Relaxed crystal structures

Sr2CoN2 (I4/mmm), relaxed in PBE:
{"group": "I4/mmm", "cell": {"a": 3.836, "c": 12.479}, "sites": [["Sr", "4e", 0, 0, 0.3533], ["Co", "2a", 0, 0, 0], ["N", "4e", 0, 0, 0.1399]]}

Li5CoN2 (P6/mmm), relaxed in r2SCAN:
{"group": "P6/mmm", "cell": {"a": 3.714, "c": 7.365}, "sites": [["Co", "1a", 0, 0, 0], ["Li", "1b", 0, 0, 0.5], ["N", "2e", 0, 0, 0.2432], ["Li", "4h", "1/3", "2/3", 0.2117]]}

Sr2La2CoN4 (I4/mmm), relaxed in r2SCAN:
{"group": "I4/mmm", "cell": {"a": 3.783, "c": 23.287}, "sites": [["Co", "2a", 0, 0, 0], ["N", "4e", 0, 0, 0.0762], ["La", "4e", 0, 0, 0.1949], ["N", "4e", 0, 0, 0.3012], ["Sr", "4e", 0, 0, 0.4173]]}

Sr3Co2N3 (I4/mmm), relaxed in r2SCAN:
{"group": "I4/mmm", "cell": {"a": 3.826, "c": 19.678}, "sites": [["N", "2a", 0, 0, 0], ["Sr", "2b", 0, 0, 0.5], ["Co", "4e", 0, 0, 0.0908], ["N", "4e", 0, 0, 0.1793], ["Sr", "4e", 0, 0, 0.3134]]}

Sr3La6Co2N9 (I4/mmm), relaxed in r2SCAN:
{"group": "I4/mmm", "cell": {"a": 3.772, "c": 51.477}, "sites": [["N", "2a", 0, 0, 0], ["Sr", "2b", 0, 0, 0.5], ["Co", "4e", 0, 0, 0.0348], ["N", "4e", 0, 0, 0.0687], ["La", "4e", 0, 0, 0.1222], ["N", "4e", 0, 0, 0.1715], ["La", "4e", 0, 0, 0.2247], ["N", "4e", 0, 0, 0.2745], ["La", "4e", 0, 0, 0.3275], ["N", "4e", 0, 0, 0.3763], ["Sr", "4e", 0, 0, 0.4287]]}

Sr3La6Co2N9 (I4/mmm), relaxed in PBE:
{"group": "I4/mmm", "cell": {"a": 3.777, "c": 51.56}, "sites": [["N", "2a", 0, 0, 0], ["Sr", "2b", 0, 0, 0.5], ["Co", "4e", 0, 0, 0.0345], ["N", "4e", 0, 0, 0.0684], ["La", "4e", 0, 0, 0.1222], ["N", "4e", 0, 0, 0.1712], ["La", "4e", 0, 0, 0.2247], ["N", "4e", 0, 0, 0.2742], ["La", "4e", 0, 0, 0.3276], ["N", "4e", 0, 0, 0.3761], ["Sr", "4e", 0, 0, 0.4291]]}

Re7CoN2 (C2/m), relaxed in r2SCAN:
{"group": "C2/m", "cell": {"a": 4.853, "b": 2.803, "c": 36.673, "beta": 90.56}, "sites": [["Re", "4i", 0.1345, 0, 0.0813], ["Re", "4i", 0.1502, 0, 0.2749], ["Re", "4i", 0.1641, 0, 0.4683], ["Re", "4i", 0.1734, 0, 0.5888], ["Re", "4i", 0.1788, 0, 0.6663], ["Re", "4i", 0.1875, 0, 0.7843], ["Re", "4i", 0.1936, 0, 0.8619], ["Co", "4i", 0.1911, 0, 0.9743], ["N", "4i", 0.1433, 0, 0.1781], ["N", "4i", 0.1573, 0, 0.3717]]}

Re7CoN2 (Pmm2), relaxed in r2SCAN:
{"group": "Pmm2", "cell": {"a": 2.787, "b": 18.488, "c": 4.801}, "sites": [["Re", "1a", 0, 0, 0], ["Re", "1c", 0.5, 0, 0.4759], ["Co", "2g", 0, 0.118, 0.3352], ["Re", "2h", 0.5, 0.1133, 0.8163], ["Re", "2g", 0, 0.2282, -0.0037], ["Re", "2h", 0.5, 0.2282, 0.4877], ["N", "2g", 0, 0.3067, 0.3274], ["N", "2h", 0.5, 0.3033, 0.8256], ["Re", "2g", 0, 0.3826, -0.0082], ["Re", "2h", 0.5, 0.3828, 0.4933], ["Re", "1b", 0, 0.5, 0.325], ["Re", "1d", 0.5, 0.5, 0.8278]]}

Re7CoN2 (P-6m2), relaxed in r2SCAN:
{"group": "P-6m2", "cell": {"a": 2.802, "c": 18.343}, "sites": [["Co", "1a", 0, 0, 0], ["Re", "2h", "1/3", "2/3", 0.1134], ["Re", "2g", 0, 0, 0.227], ["N", "2h", "1/3", "2/3", 0.3066], ["Re", "2g", 0, 0, 0.3819], ["Re", "1d", "1/3", "2/3", 0.5]]}
